Relaxed surfaces of InK5S4 (Pbca)

Miller indices refer to the conventional cell with roughly a = 13.7 Å, b = 13.3 Å, c = 14.3 Å. A slab's termination, or an adsorbate's site, needn't be the most stable one. Unless it was free, the lattice is the bulk crystal's, which may come from another functional.

A (210) slab (16 In, 80 K and 64 S atoms), relaxed in r2SCAN+rVV10 with the first 76 atoms held:
160
Lattice="14.3048 0 0 0 30.0836 0 0 0 29.869" pbc="T T F"
In 9.148 2.899 12.439
K 12.917 9.931 12.429
In 12.309 17.941 12.439
K 8.54 24.973 12.429
K 12.917 2.261 12.718
K 2.489 2.545 12.709
K 2.489 10.088 12.665
S 10.671 12.024 12.69
S 6.42 14.993 12.734
K 8.54 17.303 12.718
K 4.664 17.587 12.709
K 4.664 25.13 12.665
S 10.786 27.065 12.69
S 0.733 30.035 12.734
In 9.148 10.074 13.109
In 12.309 25.116 13.109
S 7.885 0.867 13.206
S 3.524 7.183 13.163
S 13.572 15.909 13.206
S 3.628 22.225 13.163
K 5.233 12.246 13.631
K 1.919 27.288 13.631
S 10.677 8.206 13.69
S 10.78 23.248 13.69
K 5.233 4.584 13.905
K 1.919 19.625 13.905
K 12.749 5.972 14.012
K 8.708 21.014 14.012
S 10.671 3.689 14.27
S 10.786 18.73 14.27
K 8.719 13.608 14.376
K 12.738 28.65 14.376
K 8.719 5.98 14.582
K 12.738 21.022 14.582
K 12.749 13.139 14.699
K 8.708 28.18 14.699
S 0.429 10.716 14.911
S 6.723 25.757 14.911
S 7.582 10.64 14.958
S 13.876 25.682 14.958
K 5.597 8.217 15.169
K 1.555 23.259 15.169
K 5.586 0.334 15.286
K 1.566 15.375 15.286
K 1.566 7.748 15.493
K 5.586 22.79 15.493
S 3.634 2.625 15.599
S 3.518 17.667 15.599
K 1.555 0.342 15.857
K 5.597 15.384 15.857
K 9.072 1.73 15.964
K 12.386 16.772 15.964
K 12.386 9.11 16.238
S 3.524 13.15 16.179
K 9.072 24.152 16.238
S 3.628 28.192 16.179
S 6.42 5.447 16.663
S 10.677 14.173 16.706
S 0.733 20.489 16.663
S 10.78 29.214 16.706
In 1.995 11.281 16.76
In 5.157 26.323 16.76
S 13.572 6.362 17.135
S 7.885 21.404 17.135
K 11.816 3.769 17.16
K 1.388 4.053 17.151
S 3.518 9.332 17.179
K 9.641 11.268 17.204
K 9.641 18.811 17.16
K 5.765 19.094 17.151
S 3.634 24.374 17.179
K 11.816 26.309 17.204
In 5.157 3.415 17.43
K 5.765 11.425 17.44
In 1.995 18.457 17.43
K 1.388 26.466 17.44
K 2.091 8.325 8.247
K 5.062 23.367 8.247
S 6.71 14.266 8.772
S 0.442 29.308 8.772
K 1.929 3.522 9.105
K 5.88 11.274 9.079
K 5.224 18.563 9.105
K 1.272 26.316 9.079
K 13.122 1.73 9.221
K 8.335 16.772 9.221
S 3.589 5.988 9.372
S 3.564 21.029 9.372
K 5.772 3.572 9.807
K 1.38 18.614 9.807
S 3.724 1.343 10.22
S 3.428 16.385 10.22
S 10.565 2.167 10.56
In 5.063 14.55 10.572
S 10.892 17.209 10.56
In 2.09 29.592 10.572
S 0.636 8.479 10.745
S 6.516 23.521 10.745
S 3.798 12.422 10.941
S 3.355 27.464 10.941
K 9.778 6.967 10.993
S 7.891 9.636 11.004
K 8.238 12.784 10.972
K 11.68 22.009 10.993
S 13.566 24.678 11.004
K 13.219 27.826 10.972
K 5.811 7.309 11.104
K 1.342 22.351 11.104
K 11.825 14.455 11.158
K 9.632 29.497 11.158
In 1.989 6.496 11.308
In 5.163 21.538 11.308
K 1.562 14.432 11.506
K 5.59 29.473 11.506
S 0.458 4.569 11.683
S 6.694 19.611 11.683
S 7.645 4.822 11.882
S 13.812 19.864 11.882
S 6.659 1.492 17.987
S 0.493 16.534 17.987
S 13.846 1.745 18.186
S 7.611 16.787 18.186
K 8.715 6.924 18.363
K 12.743 21.966 18.363
In 9.142 14.859 18.561
In 12.316 29.901 18.561
K 4.672 6.901 18.711
K 2.48 21.943 18.711
K 12.963 14.047 18.764
K 8.494 29.088 18.764
K 1.086 8.572 18.897
S 10.95 8.934 18.928
S 0.739 11.719 18.865
K 2.625 14.389 18.876
K 6.066 23.613 18.897
S 10.507 23.976 18.928
S 6.414 26.761 18.865
K 4.527 29.431 18.876
S 7.788 12.876 19.123
S 13.669 27.918 19.123
S 3.739 4.147 19.309
In 12.215 6.805 19.297
S 3.413 19.188 19.309
In 9.242 21.847 19.297
S 10.581 4.971 19.649
S 10.877 20.013 19.649
K 8.533 2.742 20.062
K 12.925 17.784 20.062
S 10.716 0.326 20.497
S 10.741 15.368 20.497
K 1.182 4.584 20.648
K 5.97 19.626 20.648
K 12.376 2.792 20.764
K 13.033 10.082 20.789
K 9.081 17.834 20.764
K 8.424 25.123 20.789
S 13.863 7.089 21.097
S 7.594 22.131 21.097
K 9.243 13.031 21.622
K 12.214 28.073 21.622
